Relaxed point defects in Zn2TiO4 (P4322)

Each is one defect in a periodic cell, named by the atoms that it adds and removes. Nearby atoms may have rearranged, and its site needn't be the most stable one. Unless it was free, the lattice is the bulk crystal's, which may come from another functional.

O in place of one Zn atom (O65Ti16Zn31, charge -4), loosely relaxed in r2SCAN:
112
Lattice="5.9994 5.9994 -8.38 5.9994 -5.9994 -8.38 -5.9994 5.9994 -8.38" pbc="T T T"
O 7.456 3.091 -21.033
Zn 5.966 4.592 -20.985
O 4.351 5.879 -20.993
O 4.34 3.149 -20.872
O 5.869 1.709 -18.957
O 3.039 4.45 -19.022
O 5.815 4.493 -18.898
Zn 4.501 6.033 -18.882
O 3.127 1.624 -18.786
Ti 4.537 3.033 -18.807
O 9.047 1.646 -18.651
O 3.066 7.592 -18.73
Zn 1.457 4.445 -17.826
Zn 7.471 4.498 -17.829
O 1.098 0.556 -17.349
O 4.625 0.309 -16.953
O 4.435 2.999 -16.946
Ti 2.835 1.235 -16.824
Zn 6.052 1.588 -16.801
O 1.565 6.13 -16.813
O 4.396 6.158 -16.768
Ti 2.941 7.419 -16.766
O 7.565 0.194 -16.739
Ti 9.096 1.44 -16.745
O 10.301 0.052 -16.622
O 1.689 2.986 -16.606
O 7.546 2.964 -16.594
O 1.572 8.843 -16.599
Zn 4.429 4.497 -15.685
Zn 0.954 0.031 -15.259
O 2.935 1.68 -14.875
O 8.865 1.634 -14.773
Ti 1.465 2.935 -14.761
O 2.866 7.469 -14.792
Zn 7.399 0.033 -14.691
Ti 7.398 3.02 -14.66
O 0.127 4.41 -14.663
Zn 1.422 5.944 -14.67
O 0.126 7.533 -14.659
O 0.111 10.359 -14.705
O 6.119 1.639 -14.606
O 6.125 4.447 -14.643
Ti 1.498 8.958 -14.585
O 8.81 -1.57 -14.541
O 0.151 1.615 -14.544
O 2.884 4.45 -14.499
Zn -1.54 1.548 -13.637
Zn 4.412 1.547 -13.636
Zn -1.527 7.533 -13.616
O 7.527 -2.866 -12.732
O 1.611 3.115 -12.703
O 7.569 3.129 -12.675
Ti 2.929 -1.392 -12.559
Zn 5.918 -1.446 -12.562
Ti 8.958 -1.432 -12.572
O 1.545 -0.144 -12.578
O 4.358 -0.106 -12.595
O 7.52 -0.127 -12.593
Zn 0.022 4.467 -12.613
O 4.396 5.829 -12.647
O -1.579 5.854 -12.573
Ti 3 4.622 -12.531
Zn 5.973 4.604 -12.511
O 1.568 5.863 -12.509
O 4.34 -2.859 -12.409
O -1.614 3.101 -12.431
O 4.43 3.093 -12.4
Zn 1.495 1.534 -11.586
Zn 7.454 1.525 -11.516
Zn 1.557 7.522 -11.501
O 3.056 -1.545 -10.593
O 3.072 4.338 -10.587
O -2.883 4.415 -10.621
Ti 4.522 -3.03 -10.464
O 5.808 -1.55 -10.471
Zn 4.505 0.006 -10.478
O -0.164 1.602 -10.494
Ti 4.51 3.055 -10.471
O -0.123 4.401 -10.494
Zn -1.352 6.067 -10.543
O 5.81 1.576 -10.445
Ti -1.435 3.033 -10.444
O 5.909 4.357 -10.404
O 3.052 1.569 -10.321
Zn 5.388 6.157 -9.822
Zn 1.525 4.55 -9.398
Zn -4.332 4.529 -9.294
O 4.356 -3.085 -8.52
O -1.608 2.919 -8.526
O 4.367 2.872 -8.493
O 1.535 0.155 -8.363
Ti 2.97 1.419 -8.38
Zn -0.039 1.465 -8.382
Zn 5.97 1.462 -8.362
O 4.359 0.137 -8.336
O 1.545 2.923 -8.246
O -3.379 5.426 -7.756
Zn -1.621 4.633 -7.397
Zn 4.492 -1.556 -7.323
Zn 4.389 4.371 -7.268
O 2.859 1.609 -6.411
Zn 1.439 0.021 -6.257
O 0.097 1.603 -6.273
Ti 1.344 3.038 -6.304
O 0.059 4.434 -6.328
O 2.9 -1.57 -6.133
O -2.986 4.023 -5.947
Zn -1.552 1.557 -5.164
Ti 2.995 -1.44 -4.182
O 1.59 -0.13 -4.173
Zn 1.555 1.559 -3.155
O -0.252 1.691 -2.505

O in place of one Zn atom (O65Ti16Zn31, charge -3, atomic moments summing to 0.9 μB), loosely relaxed in r2SCAN:
112
Lattice="5.9994 5.9994 -8.38 5.9994 -5.9994 -8.38 -5.9994 5.9994 -8.38" pbc="T T T"
Zn 4.429 7.548 -21.988
O 7.503 3.093 -21.063
Zn 5.975 4.569 -20.972
O 4.368 5.868 -20.977
O 4.36 3.13 -20.849
O 3.05 4.431 -19.014
O 5.863 1.667 -18.927
O 5.824 4.461 -18.874
Zn 4.512 6.02 -18.879
O 3.123 1.601 -18.763
Ti 4.55 3.021 -18.817
O 9.062 1.64 -18.661
O 3.069 7.594 -18.73
Zn 1.461 4.451 -17.829
Zn 7.494 4.494 -17.823
O 1.089 0.571 -17.314
O 4.579 0.267 -16.853
O 4.407 2.948 -16.931
Ti 2.849 1.334 -16.801
Zn 6.041 1.551 -16.787
O 1.571 6.126 -16.801
O 4.4 6.146 -16.772
Ti 2.955 7.404 -16.775
O 7.568 0.19 -16.74
Ti 9.095 1.448 -16.744
O 10.317 0.066 -16.618
O 1.692 2.986 -16.6
O 7.541 2.952 -16.599
O 1.569 8.828 -16.606
Zn 4.432 4.48 -15.694
Zn 0.909 0.054 -15.137
O 2.902 1.645 -14.859
O 8.863 1.631 -14.773
O 2.885 7.505 -14.798
Zn 7.407 0.03 -14.691
Ti 1.446 2.965 -14.726
Ti 7.397 3.015 -14.662
O 0.136 4.431 -14.663
O 6.123 4.441 -14.651
Zn 1.447 5.965 -14.662
O 0.137 7.55 -14.66
O 0.102 10.349 -14.701
O 6.12 1.632 -14.603
Ti 1.497 8.962 -14.608
O 8.825 -1.576 -14.532
O 0.122 1.659 -14.521
O 2.894 4.448 -14.496
Zn 4.413 1.553 -13.641
Zn -1.521 7.529 -13.616
O 7.544 -2.87 -12.732
O 1.609 3.127 -12.697
O 7.577 3.13 -12.68
Ti 2.947 -1.371 -12.58
Zn 5.931 -1.449 -12.563
Ti 8.96 -1.433 -12.569
O 1.539 -0.143 -12.595
O 4.369 -0.1 -12.598
O 7.538 -0.13 -12.586
Zn 0.025 4.499 -12.592
O 4.41 5.846 -12.626
O -1.577 5.86 -12.567
Ti 3.012 4.641 -12.527
Zn 5.976 4.594 -12.53
O 1.575 5.877 -12.519
O 4.349 -2.858 -12.426
O -1.605 3.112 -12.424
O 4.422 3.098 -12.411
Zn 1.493 1.535 -11.589
Zn 7.458 1.528 -11.524
Zn 1.554 7.533 -11.497
O 3.057 -1.54 -10.617
O 3.082 4.349 -10.589
O -2.878 4.421 -10.623
Ti 4.523 -3.021 -10.464
O 5.814 -1.546 -10.478
Zn 4.515 0.004 -10.475
O -0.161 1.597 -10.489
O 5.816 1.582 -10.454
Ti -1.426 3.027 -10.453
Ti 4.487 3.026 -10.484
O -0.127 4.409 -10.475
Zn -1.392 6.042 -10.494
O 5.904 4.36 -10.422
O 3.059 1.573 -10.332
Zn 5.322 6.129 -9.871
Zn -4.388 4.416 -9.393
Zn 1.533 4.547 -9.399
O 4.343 -3.067 -8.528
O -1.614 2.923 -8.526
O 4.372 2.872 -8.504
O 1.544 0.155 -8.371
Ti 2.975 1.42 -8.368
Zn -0.035 1.462 -8.382
Zn 5.971 1.452 -8.369
O 4.367 0.137 -8.344
O 1.555 2.921 -8.246
O -3.574 5.464 -7.889
Zn -1.635 4.61 -7.408
Zn 4.494 -1.549 -7.321
Zn 4.386 4.372 -7.284
O 2.872 1.603 -6.416
Zn 1.435 0.016 -6.267
O 0.106 1.6 -6.281
Ti 1.348 3.042 -6.307
O 0.072 4.432 -6.318
O 2.901 -1.568 -6.138
O -2.994 4.139 -6.027
Zn -1.542 1.556 -5.175
Ti 3.006 -1.432 -4.198
O 1.591 -0.133 -4.181
Zn 1.569 1.554 -3.177
O -0.201 1.707 -2.428

O in place of one Ti atom (O65Ti15Zn32, charge +2, atomic moments summing to 1.8 μB), loosely relaxed in r2SCAN:
112
Lattice="5.9994 5.9994 -8.38 5.9994 -5.9994 -8.38 -5.9994 5.9994 -8.38" pbc="T T T"
Zn 5.99 4.49 -20.918
O 4.401 5.879 -20.948
O 4.444 3.146 -20.849
O 3.075 4.406 -18.992
O 5.857 4.402 -18.9
Zn 4.578 6 -18.869
O 5.846 1.55 -18.804
O 9.113 1.58 -18.714
Ti 4.44 3.022 -18.724
O 3.08 7.616 -18.715
Zn 1.559 10.287 -17.946
Zn 1.5 4.512 -17.819
Zn 7.481 4.505 -17.811
O 4.535 2.999 -16.907
O 7.529 0.186 -16.774
O 2.997 0.723 -16.785
Ti 8.997 1.427 -16.764
Zn 5.965 1.568 -16.776
O 4.421 6.154 -16.777
Ti 3 7.404 -16.756
O 1.86 -0.026 -16.712
O 10.47 0.191 -16.745
Zn 0.027 1.58 -16.743
O 1.578 6.153 -16.739
O 7.608 2.923 -16.627
O 1.45 3.004 -16.601
O 1.59 8.904 -16.607
Zn 4.499 4.514 -15.695
O 8.883 1.576 -14.803
Ti 1.597 3 -14.779
O 2.918 7.622 -14.804
Zn 7.428 0.012 -14.679
O 0.158 1.531 -14.718
O 6.09 1.588 -14.721
Ti 7.426 3.006 -14.697
O 6.154 4.426 -14.655
Zn 1.416 5.997 -14.653
O 0.136 7.615 -14.659
O 0.141 4.393 -14.612
Ti 1.437 8.986 -14.648
O 0.18 10.471 -14.646
O 8.9 -1.565 -14.547
O 2.872 -1.544 -14.484
Zn 1.481 0.043 -14.504
O 2.781 1.555 -14.474
O 2.922 4.411 -14.524
Zn -1.496 1.509 -13.664
Zn 4.495 1.511 -13.579
Zn -1.528 7.541 -13.614
Zn 4.479 7.509 -13.6
O 7.583 -2.883 -12.726
O 7.585 3.087 -12.722
O 1.543 3.163 -12.664
O -1.541 5.804 -12.679
O 1.603 9.075 -12.694
Zn 6.006 -1.45 -12.554
Ti 9.015 -1.413 -12.613
O 7.576 -0.139 -12.587
Zn 0.006 4.482 -12.607
Zn 5.988 4.55 -12.585
O 1.598 5.892 -12.574
O 4.423 5.867 -12.552
Ti 3.002 -1.461 -12.498
O 1.546 -0.185 -12.468
O 4.403 -0.153 -12.531
Ti 2.981 4.606 -12.518
O 4.41 -2.908 -12.414
O -1.609 3.064 -12.449
O 4.404 3.118 -12.416
Zn 1.527 1.548 -11.53
Zn 7.518 1.501 -11.539
Zn 1.495 7.521 -11.478
O -2.871 4.45 -10.661
Zn -1.462 6.053 -10.656
O -2.78 7.56 -10.668
O 3.096 -1.608 -10.574
O 3.097 4.441 -10.59
O 5.842 -1.573 -10.477
Zn 4.549 0.021 -10.454
O -0.138 1.615 -10.483
O 5.869 1.618 -10.472
Ti -1.444 2.981 -10.495
Ti 4.563 3.004 -10.47
O 5.872 4.436 -10.475
O -0.176 4.468 -10.512
Zn 4.577 6.014 -10.457
O 5.909 -4.408 -10.415
Ti 4.569 -2.987 -10.446
O 3.104 1.61 -10.339
Zn 1.486 4.508 -9.438
O 4.387 -3.075 -8.509
O -1.591 2.906 -8.537
O 4.412 2.93 -8.508
O 1.586 0.164 -8.385
O 4.414 0.163 -8.372
Zn 0.009 1.48 -8.393
Ti 2.999 1.457 -8.378
Zn 5.992 1.483 -8.371
O -1.858 5.978 -8.444
O 1.585 2.93 -8.255
Zn 4.515 -1.496 -7.323
Zn 4.507 4.509 -7.325
Zn -1.56 4.294 -7.202
O 2.894 1.609 -6.421
Zn 1.452 0.02 -6.301
O 0.129 1.616 -6.29
Ti 1.429 3.006 -6.294
O 0.125 4.438 -6.293
O 2.898 -1.61 -6.183
Ti 2.985 -1.478 -4.255
O 1.6 -0.153 -4.223
Zn 1.503 1.515 -3.179

O in place of one Ti atom (O65Ti15Zn32, charge -2), loosely relaxed in r2SCAN:
112
Lattice="5.9994 5.9994 -8.38 5.9994 -5.9994 -8.38 -5.9994 5.9994 -8.38" pbc="T T T"
Ti 3.06 4.567 -20.995
O 4.379 5.915 -20.99
O 4.445 3.209 -20.941
Zn 6.005 4.554 -20.94
O 3.072 4.443 -19.036
O 5.848 4.448 -18.939
Zn 4.559 5.987 -18.873
O 5.87 1.578 -18.825
Ti 4.449 2.95 -18.783
O 9.113 1.583 -18.708
O 3.083 7.584 -18.719
Zn 1.548 10.349 -17.867
Zn 1.535 4.465 -17.815
Zn 7.446 4.471 -17.846
O 4.523 3.024 -16.958
O 2.938 0.72 -16.883
O 7.524 0.178 -16.774
Ti 8.972 1.433 -16.767
O 1.584 6.138 -16.767
O 4.422 6.151 -16.763
Ti 2.995 7.402 -16.756
O 10.452 0.181 -16.747
Zn 0.067 1.532 -16.726
Zn 5.831 1.504 -16.746
Zn -0.004 7.45 -16.737
O 7.595 2.913 -16.632
O 1.455 2.994 -16.594
O 1.59 8.869 -16.603
Zn 4.469 4.476 -15.717
O 8.883 1.589 -14.817
Ti 1.588 2.937 -14.768
O 2.908 7.56 -14.801
Zn 7.432 0.01 -14.674
O 0.145 1.571 -14.68
O 6.105 1.588 -14.702
Ti 7.418 3.01 -14.7
O 6.142 4.421 -14.677
O 0.195 10.438 -14.675
Zn 1.541 0.074 -14.565
O 0.158 4.429 -14.601
Zn 1.426 5.978 -14.646
O 0.135 7.594 -14.644
Ti 1.431 8.994 -14.634
O 2.928 4.436 -14.5
O 2.823 1.621 -14.446
Zn -1.501 1.547 -13.677
Zn 4.502 1.509 -13.572
Zn -1.541 7.544 -13.578
Zn 4.471 7.484 -13.598
O 7.561 3.075 -12.731
O 1.614 9.065 -12.695
Zn 6.025 -1.454 -12.557
O 7.57 -0.138 -12.614
O 1.573 3.173 -12.61
Zn -0.004 4.514 -12.604
Zn 5.973 4.542 -12.581
O -1.6 5.816 -12.649
Ti 3.019 -1.47 -12.528
O 1.614 -0.177 -12.508
O 4.436 -0.175 -12.536
Ti 2.937 4.555 -12.534
O 1.613 5.895 -12.53
O 4.423 5.852 -12.528
O 4.436 -2.937 -12.403
O -1.626 3.071 -12.441
O 4.433 3.105 -12.391
Zn 1.536 1.537 -11.551
Zn 7.521 1.492 -11.544
Zn 1.499 7.531 -11.468
O -2.77 7.644 -10.797
O -2.924 4.395 -10.663
O 3.1 -1.616 -10.579
O 3.104 4.419 -10.563
Zn -1.522 6.071 -10.564
O 5.853 -1.582 -10.465
Zn 4.544 -0.002 -10.459
O -0.141 1.606 -10.497
O 5.864 1.593 -10.458
Ti -1.441 2.999 -10.499
Ti 4.569 3.007 -10.464
O -0.19 4.441 -10.483
Zn 4.562 6.006 -10.462
O 5.899 -4.418 -10.424
Ti 4.584 -2.998 -10.436
O 5.869 4.41 -10.44
O 3.106 1.589 -10.33
Zn 1.482 4.503 -9.436
O 4.394 -3.083 -8.507
O -1.601 2.89 -8.537
O 4.412 2.904 -8.493
O -1.75 5.98 -8.457
O 1.586 0.143 -8.396
O 4.41 0.142 -8.363
Ti 2.997 1.43 -8.372
Zn 0.002 1.462 -8.406
O 1.58 2.906 -8.269
O -4.191 5.871 -8.225
Zn 4.55 -1.527 -7.291
Zn -1.567 4.386 -7.289
Zn 4.51 4.505 -7.331
O 2.888 1.593 -6.424
Zn 1.446 0.005 -6.299
O 0.128 1.597 -6.303
Ti 1.417 3.018 -6.296
O 0.119 4.415 -6.328
O 2.895 -1.61 -6.178
O 2.885 4.428 -6.205
O -3.065 4.35 -6.079
O 1.558 3.115 -4.37
Ti 2.985 -1.446 -4.227
O 1.56 -0.166 -4.222
Zn 1.5 1.518 -3.176

O in place of one Ti atom (O65Ti15Zn32, charge -4), loosely relaxed in r2SCAN:
112
Lattice="5.9994 5.9994 -8.38 5.9994 -5.9994 -8.38 -5.9994 5.9994 -8.38" pbc="T T T"
Zn 4.444 7.541 -22.046
Ti 3.079 4.55 -21.009
O 4.375 5.923 -20.969
O 4.404 3.166 -20.869
Zn 6.006 4.634 -20.909
O 3.149 1.626 -18.991
O 3.067 4.452 -19.018
O 5.83 1.614 -18.867
O 5.841 4.464 -18.938
Ti 4.408 2.938 -18.756
Zn 4.535 5.986 -18.84
O 9.071 1.666 -18.739
O 3.098 7.583 -18.719
Zn 7.44 4.516 -17.865
Zn 1.536 4.469 -17.804
O 4.529 3.056 -16.926
O 10.087 0.098 -16.847
O 7.398 0.243 -16.775
Ti 8.908 1.479 -16.807
Zn 0.087 1.554 -16.773
O 1.602 6.16 -16.788
O 4.432 6.171 -16.751
Zn 5.764 1.517 -16.697
Ti 2.999 7.445 -16.744
Zn 0.026 7.474 -16.737
O 1.439 3.018 -16.569
O 7.547 2.987 -16.625
O 1.621 8.905 -16.569
Zn 4.46 4.511 -15.696
Zn 1.942 0.055 -15.136
O 8.854 1.619 -14.827
O 2.954 7.546 -14.792
Zn 7.46 0.036 -14.683
Ti 1.483 2.901 -14.729
Ti 7.405 3.038 -14.708
O 6.143 4.469 -14.659
Zn 1.478 5.954 -14.671
O 6.107 1.632 -14.649
O 0.089 1.69 -14.61
O 0.149 4.469 -14.587
O 0.181 7.518 -14.64
Ti 1.431 8.981 -14.594
O 2.939 -1.617 -14.485
O 2.831 1.634 -14.482
O 2.929 4.456 -14.486
O 0.102 10.212 -14.456
Zn 4.487 1.526 -13.558
Zn -1.489 7.557 -13.593
O 7.575 3.094 -12.732
O 1.703 9.065 -12.664
Zn 6.037 -1.446 -12.557
O 7.582 -0.129 -12.611
O 1.576 3.184 -12.608
Zn 0 4.56 -12.593
Zn 5.983 4.561 -12.586
O -1.609 5.851 -12.6
Ti 2.972 -1.399 -12.533
O 1.634 -0.15 -12.47
O 4.453 -0.156 -12.539
Ti 2.949 4.556 -12.55
O 1.62 5.895 -12.506
O 4.428 5.873 -12.519
O 4.473 -2.899 -12.417
O -1.623 3.084 -12.449
O 4.43 3.117 -12.404
Zn 7.538 1.507 -11.543
Zn 1.536 1.561 -11.547
Zn 1.466 7.538 -11.478
O -2.93 4.354 -10.678
O 3.115 -1.574 -10.573
O 3.109 4.413 -10.57
O 5.851 -4.407 -10.491
Ti 4.566 -2.985 -10.481
O 5.857 -1.575 -10.452
Zn 4.564 0.013 -10.462
O -0.138 1.598 -10.492
O 5.877 1.592 -10.467
Ti -1.43 3.01 -10.512
Ti 4.62 3.056 -10.462
O -0.159 4.416 -10.513
O 5.902 4.403 -10.498
Zn 4.559 6.008 -10.459
Zn -1.546 6.074 -10.516
O 3.116 1.597 -10.328
Zn 1.5 4.566 -9.42
Zn -4.365 4.608 -9.344
O 4.406 -3.117 -8.506
O -1.574 2.881 -8.541
O 4.467 2.928 -8.502
O -1.447 5.884 -8.467
O 1.613 0.176 -8.398
O 4.427 0.156 -8.358
Zn 0.021 1.478 -8.394
Ti 3.034 1.464 -8.402
O -2.964 5.924 -8.438
O 1.61 2.938 -8.273
O -5.38 5.722 -8.138
Zn 4.862 4.642 -7.484
Zn 4.555 -1.539 -7.308
Zn -1.477 4.331 -7.264
O 2.931 1.605 -6.43
Zn 1.474 0.038 -6.301
O 0.169 1.626 -6.305
Ti 1.516 3.052 -6.301
O 0.183 4.423 -6.29
O 2.908 -1.585 -6.176
O 2.935 4.426 -6.188
Zn -1.48 1.508 -5.211
O 1.589 3.111 -4.358
Ti 2.986 -1.446 -4.211
O 1.575 -0.143 -4.223
Zn 1.503 1.526 -3.17

O in place of one Ti atom (O65Ti15Zn32, charge -6), loosely relaxed in r2SCAN:
112
Lattice="5.9994 5.9994 -8.38 5.9994 -5.9994 -8.38 -5.9994 5.9994 -8.38" pbc="T T T"
Zn 4.462 7.522 -22.034
O 7.706 3.069 -21.022
Ti 3.053 4.516 -20.997
O 4.356 5.889 -21.01
O 4.352 3.142 -20.87
Zn 6.005 4.664 -20.905
O 3.118 1.623 -18.968
O 5.882 1.717 -18.958
O 3.049 4.437 -19.029
O 5.822 4.473 -18.941
Ti 4.483 2.891 -18.786
Zn 4.46 5.945 -18.826
O 9.095 1.716 -18.726
O 3.044 7.53 -18.733
Zn 7.436 4.515 -17.873
Zn 1.535 4.455 -17.801
O 10.283 0.256 -16.88
O 4.564 2.99 -16.937
Zn 0.097 1.484 -16.763
Zn 5.909 1.499 -16.761
Ti 8.996 1.551 -16.758
O 1.599 6.136 -16.787
Ti 2.998 7.464 -16.756
O 4.396 6.136 -16.731
Zn 0.021 7.455 -16.733
O 7.771 0.219 -16.618
O 1.428 2.987 -16.581
O 7.529 2.981 -16.639
O 1.578 8.848 -16.556
Zn 4.459 4.455 -15.715
Zn 2.044 0.051 -15.217
O 8.891 1.723 -14.787
O 2.95 7.537 -14.786
O 6.12 1.631 -14.662
Ti 1.494 2.891 -14.733
Ti 7.409 3.057 -14.678
O 6.129 4.48 -14.668
Zn 1.528 5.95 -14.692
Zn 7.455 0.052 -14.647
O 0.103 1.712 -14.573
O 0.167 4.475 -14.576
O 0.187 7.469 -14.63
Ti 1.425 8.978 -14.564
O 2.876 1.636 -14.547
O 2.941 4.444 -14.49
O 0.018 10.097 -14.404
Zn 4.503 1.556 -13.558
Zn -1.492 7.569 -13.622
O 7.515 3.115 -12.735
O -1.632 5.862 -12.659
Ti 2.972 -1.393 -12.554
Zn 6.006 -1.433 -12.569
O 7.558 -0.117 -12.624
O 1.636 3.145 -12.649
Ti -2.976 4.603 -12.588
Zn 5.982 4.573 -12.566
Zn -0.011 4.66 -12.612
O 1.628 -0.14 -12.463
O 4.442 -0.123 -12.544
O -1.709 3.066 -12.507
Ti 2.94 4.521 -12.529
O 1.633 5.889 -12.506
O 4.43 5.888 -12.514
O 4.474 -2.88 -12.404
O 4.434 3.135 -12.385
Zn 7.486 1.524 -11.55
Zn 1.492 1.569 -11.517
Zn 1.529 7.528 -11.489
O -0.03 4.09 -10.735
O -2.928 4.328 -10.706
O 3.119 -1.537 -10.561
Ti -1.431 2.962 -10.586
O 3.08 4.44 -10.554
O 5.871 -4.363 -10.478
Ti 4.582 -2.935 -10.45
O 5.864 -1.516 -10.467
Zn 4.531 0.058 -10.469
O -0.191 1.464 -10.511
O 5.887 4.43 -10.457
Zn 4.529 6.061 -10.487
O 5.842 1.628 -10.448
Ti 4.567 3.109 -10.411
O 3.091 1.633 -10.318
Zn -1.983 6.038 -9.967
Zn -4.451 4.562 -9.262
Zn 1.236 4.681 -9.347
O -0.489 5.668 -8.811
O -1.581 2.845 -8.59
O 4.452 -3 -8.505
O 4.43 2.964 -8.48
O 1.592 0.189 -8.41
Zn -0.024 1.453 -8.404
Ti 2.995 1.494 -8.379
O -2.969 5.52 -8.392
O 4.406 0.195 -8.349
O 1.566 2.957 -8.28
O -5.453 5.654 -7.968
Zn -1.505 4.564 -7.523
Zn 4.804 4.687 -7.443
Zn 4.555 -1.477 -7.267
O 2.906 1.629 -6.439
Zn 1.461 0.056 -6.288
O 0.152 1.622 -6.312
Ti 1.435 3.105 -6.343
O 0.104 4.423 -6.302
O 2.872 -1.536 -6.195
O 2.909 4.429 -6.198
O -3.082 4.337 -6.058
Zn -1.491 1.532 -5.207
O 1.554 3.128 -4.372
O 1.554 -0.128 -4.212
Zn 1.491 1.551 -3.195

O in place of one Ti atom (O65Ti15Zn32, charge +1, atomic moments summing to 2.7 μB), loosely relaxed in r2SCAN:
112
Lattice="5.9994 5.9994 -8.38 5.9994 -5.9994 -8.38 -5.9994 5.9994 -8.38" pbc="T T T"
O 4.399 5.887 -20.956
O 4.451 3.159 -20.865
Zn 5.991 4.484 -20.918
O 3.081 4.416 -19.003
O 5.854 4.413 -18.909
Zn 4.577 5.999 -18.873
O 5.847 1.566 -18.819
O 9.113 1.585 -18.71
Ti 4.432 2.996 -18.737
O 3.079 7.611 -18.715
Zn 1.554 10.308 -17.933
Zn 1.513 4.511 -17.82
Zn 7.477 4.495 -17.822
O 4.526 3.017 -16.923
O 7.532 0.179 -16.776
O 3.001 0.734 -16.766
Ti 9 1.414 -16.762
Zn 5.952 1.571 -16.779
O 4.42 6.157 -16.777
Ti 3 7.408 -16.759
O 1.853 -0.022 -16.704
O 10.467 0.179 -16.744
Zn 0.045 1.574 -16.74
O 1.578 6.158 -16.742
Zn -0.009 7.481 -16.74
O 7.607 2.923 -16.628
O 1.472 3.015 -16.596
O 1.592 8.908 -16.606
Zn 4.486 4.513 -15.697
O 8.884 1.585 -14.811
Ti 1.574 2.99 -14.779
O 2.92 7.611 -14.805
Zn 7.422 0.014 -14.686
O 0.154 1.561 -14.701
O 6.095 1.592 -14.715
Ti 7.427 3.008 -14.696
O 6.148 4.424 -14.664
O 0.141 7.612 -14.652
O 8.896 -1.566 -14.551
O 0.144 4.41 -14.611
Zn 1.419 5.997 -14.65
Ti 1.441 8.986 -14.647
O 0.181 10.46 -14.635
O 2.884 -1.567 -14.474
Zn 1.476 0.052 -14.509
O 2.801 1.57 -14.469
O 2.917 4.416 -14.516
Zn -1.495 1.517 -13.668
Zn 4.508 1.518 -13.575
Zn -1.53 7.538 -13.608
Zn 4.483 7.505 -13.6
O 7.588 -2.879 -12.732
O 7.579 3.086 -12.722
O 1.545 3.16 -12.656
O -1.548 5.802 -12.672
O 1.616 9.069 -12.695
Zn 6.011 -1.447 -12.55
Ti 9.02 -1.403 -12.615
O 7.574 -0.135 -12.592
Zn 0.007 4.48 -12.606
Zn 5.984 4.551 -12.59
O 1.6 5.889 -12.565
Ti 3.016 -1.469 -12.506
O 1.548 -0.194 -12.473
O 4.408 -0.152 -12.532
Ti 2.976 4.601 -12.523
O 4.423 5.866 -12.549
O 4.417 -2.913 -12.414
O -1.62 3.068 -12.444
O 4.407 3.119 -12.409
Zn 1.529 1.54 -11.533
Zn 7.514 1.504 -11.539
Zn 1.494 7.517 -11.472
O -2.884 4.432 -10.668
O -2.8 7.57 -10.674
O 3.1 -1.607 -10.574
O 3.099 4.436 -10.589
Zn -1.471 6.057 -10.642
O 5.848 -1.575 -10.474
Zn 4.549 0.014 -10.454
O -0.141 1.613 -10.488
O 5.866 1.61 -10.465
Ti -1.444 2.986 -10.493
Ti 4.566 3.003 -10.467
O 5.871 4.43 -10.47
O -0.182 4.461 -10.509
Zn 4.576 6.014 -10.454
O 5.904 -4.408 -10.423
Ti 4.572 -2.992 -10.442
O 3.102 1.606 -10.335
Zn 1.485 4.507 -9.441
O 4.392 -3.076 -8.51
O -1.594 2.908 -8.534
O 4.412 2.926 -8.505
O 1.583 0.161 -8.393
O 4.414 0.162 -8.367
Ti 2.999 1.446 -8.378
Zn 0.008 1.48 -8.402
O -1.846 5.98 -8.441
O 1.585 2.927 -8.256
Zn 4.52 -1.503 -7.318
Zn 4.511 4.506 -7.32
Zn -1.557 4.311 -7.212
O 2.895 1.605 -6.424
Zn 1.45 0.013 -6.305
O 0.131 1.608 -6.296
Ti 1.428 3.004 -6.295
O 0.124 4.429 -6.291
O 2.897 -1.606 -6.187
Ti 2.977 -1.472 -4.255
O 1.589 -0.151 -4.225
Zn 1.49 1.52 -3.184
